Relaxed surfaces of MnFe3 (P4/mmm)

Miller indices refer to the conventional cell with roughly a = 2.9 Å, c = 5.8 Å. A slab's termination, or an adsorbate's site, needn't be the most stable one. Unless it was free, the lattice is the bulk crystal's, which may come from another functional.

A (001) slab with N added as an adsorbate (30 Fe, 10 Mn and 1 N atoms, net moment 0.3 μB), relaxed in r2SCAN with the first 20 atoms held:
41
Lattice="2.8805 5.7611 0 -5.7611 2.8805 0 0 0 24.4893" pbc="T T F"
Fe -1.44 1.44 5.937
Fe -4.321 4.321 5.937
Fe -1.44 4.321 5.937
Fe 1.44 4.321 5.937
Fe -1.44 7.201 5.937
Fe 0 0 7.276
Fe -2.881 2.881 7.276
Fe 0 2.881 7.276
Fe -2.881 5.761 7.276
Fe 0 5.761 7.276
Fe -1.44 1.44 8.702
Fe -4.321 4.321 8.702
Fe -1.44 4.321 8.702
Fe 1.44 4.321 8.702
Fe -1.44 7.201 8.702
Mn 0 0 10.247
Mn -2.881 2.881 10.247
Mn 0 2.881 10.247
Mn -2.881 5.761 10.247
Mn 0 5.761 10.247
Fe -1.44 1.44 11.74
Fe -4.324 4.322 11.735
Fe -1.441 4.317 11.735
Fe 1.441 4.324 11.735
Fe -1.437 7.201 11.735
Fe -2.884 2.885 13.125
Fe 0.005 2.884 13.125
Fe -2.881 5.761 13.123
Fe -0.005 5.758 13.125
Fe -2.878 8.637 13.125
Fe -1.44 1.44 14.419
Fe -4.285 4.32 14.534
Fe 1.44 4.285 14.534
Fe -1.44 4.356 14.534
Fe -1.476 7.202 14.534
Mn -0.034 0.053 16.121
Mn -2.846 2.827 16.121
Mn -0.053 2.846 16.121
Mn 0.053 5.795 16.121
Mn -2.881 5.761 16.165
N -1.44 1.44 16.426

A (001) slab with N added as an adsorbate (30 Fe, 10 Mn and 1 N atoms, net moment 1.3 μB), relaxed in r2SCAN with the first 20 atoms held:
41
Lattice="2.8805 5.7611 0 -5.7611 2.8805 0 0 0 24.4893" pbc="T T F"
Mn 0 0 5.835
Mn -2.881 2.881 5.835
Mn 0 2.881 5.835
Mn -2.881 5.761 5.835
Mn 0 5.761 5.835
Fe -1.44 1.44 7.435
Fe -4.321 4.321 7.435
Fe -1.44 4.321 7.435
Fe 1.44 4.321 7.435
Fe -1.44 7.201 7.435
Fe 0 0 8.835
Fe -2.881 2.881 8.835
Fe 0 2.881 8.835
Fe -2.881 5.761 8.835
Fe 0 5.761 8.835
Fe -1.44 1.44 10.247
Fe -4.321 4.321 10.247
Fe -1.44 4.321 10.247
Fe 1.44 4.321 10.247
Fe -1.44 7.201 10.247
Mn -2.881 2.881 11.737
Mn 0.002 2.887 11.729
Mn -2.887 5.763 11.729
Mn 0.007 5.76 11.729
Mn -2.882 8.635 11.729
Fe -1.425 1.428 13.26
Fe -4.336 4.334 13.26
Fe -1.428 4.336 13.26
Fe 1.44 4.321 13.293
Fe -1.453 7.186 13.26
Fe -2.881 2.881 14.523
Fe -0.008 0.011 14.725
Fe 0.008 2.87 14.725
Fe -2.87 5.769 14.725
Fe -0.011 5.753 14.725
Fe -1.497 1.504 16.095
Fe -4.264 4.258 16.095
Fe -1.504 4.264 16.095
Fe 1.44 4.321 16.068
Fe -1.377 7.258 16.095
N -2.881 2.881 16.529

A (001) slab with O added as an adsorbate (30 Fe, 10 Mn and 1 O atoms, net moment 0.7 μB), relaxed in r2SCAN with the first 20 atoms held:
41
Lattice="2.8805 5.7611 0 -5.7611 2.8805 0 0 0 24.4893" pbc="T T F"
Fe -1.44 1.44 5.937
Fe -4.321 4.321 5.937
Fe -1.44 4.321 5.937
Fe 1.44 4.321 5.937
Fe -1.44 7.201 5.937
Fe 0 0 7.276
Fe -2.881 2.881 7.276
Fe 0 2.881 7.276
Fe -2.881 5.761 7.276
Fe 0 5.761 7.276
Fe -1.44 1.44 8.702
Fe -4.321 4.321 8.702
Fe -1.44 4.321 8.702
Fe 1.44 4.321 8.702
Fe -1.44 7.201 8.702
Mn 0 0 10.247
Mn -2.881 2.881 10.247
Mn 0 2.881 10.247
Mn -2.881 5.761 10.247
Mn 0 5.761 10.247
Fe -1.44 1.44 11.748
Fe -4.324 4.323 11.732
Fe -1.442 4.318 11.732
Fe 1.442 4.324 11.732
Fe -1.437 7.2 11.732
Fe -2.885 2.888 13.119
Fe 0.008 2.885 13.119
Fe -2.881 5.761 13.117
Fe -0.008 5.756 13.119
Fe -2.876 8.634 13.119
Fe -1.44 1.44 14.43
Fe -4.299 4.322 14.519
Fe -1.442 4.343 14.519
Fe 1.442 4.299 14.519
Fe -1.462 7.2 14.519
Mn -0.007 0.018 16.11
Mn -2.874 2.863 16.11
Mn -0.018 2.874 16.11
Mn -2.881 5.761 16.118
Mn 0.018 5.768 16.11
O -1.44 1.44 16.572

A (001) slab (30 Fe and 10 Mn atoms, net moment 1 μB), relaxed in r2SCAN with the first 20 atoms held:
40
Lattice="2.8805 5.7611 0 -5.7611 2.8805 0 0 0 24.4893" pbc="T T F"
Fe -1.44 1.44 5.937
Fe -4.321 4.321 5.937
Fe -1.44 4.321 5.937
Fe 1.44 4.321 5.937
Fe -1.44 7.201 5.937
Fe 0 0 7.276
Fe -2.881 2.881 7.276
Fe 0 2.881 7.276
Fe -2.881 5.761 7.276
Fe 0 5.761 7.276
Fe -1.44 1.44 8.702
Fe -4.321 4.321 8.702
Fe -1.44 4.321 8.702
Fe 1.44 4.321 8.702
Fe -1.44 7.201 8.702
Mn 0 0 10.247
Mn -2.881 2.881 10.247
Mn 0 2.881 10.247
Mn -2.881 5.761 10.247
Mn 0 5.761 10.247
Fe -1.44 1.44 11.738
Fe -4.321 4.321 11.738
Fe -1.44 4.321 11.738
Fe 1.44 4.321 11.738
Fe -1.44 7.201 11.738
Fe -5.76 2.88 13.125
Fe -2.881 2.881 13.125
Fe 0 2.881 13.125
Fe -2.881 5.761 13.128
Fe 0 5.76 13.125
Fe -1.44 1.44 14.522
Fe -4.32 4.32 14.524
Fe -1.44 4.322 14.524
Fe 1.44 4.32 14.524
Fe -1.441 7.202 14.524
Mn -0.001 0.001 16.12
Mn -2.88 2.88 16.12
Mn -0.001 2.88 16.12
Mn -2.881 5.761 16.119
Mn 0.001 5.762 16.12
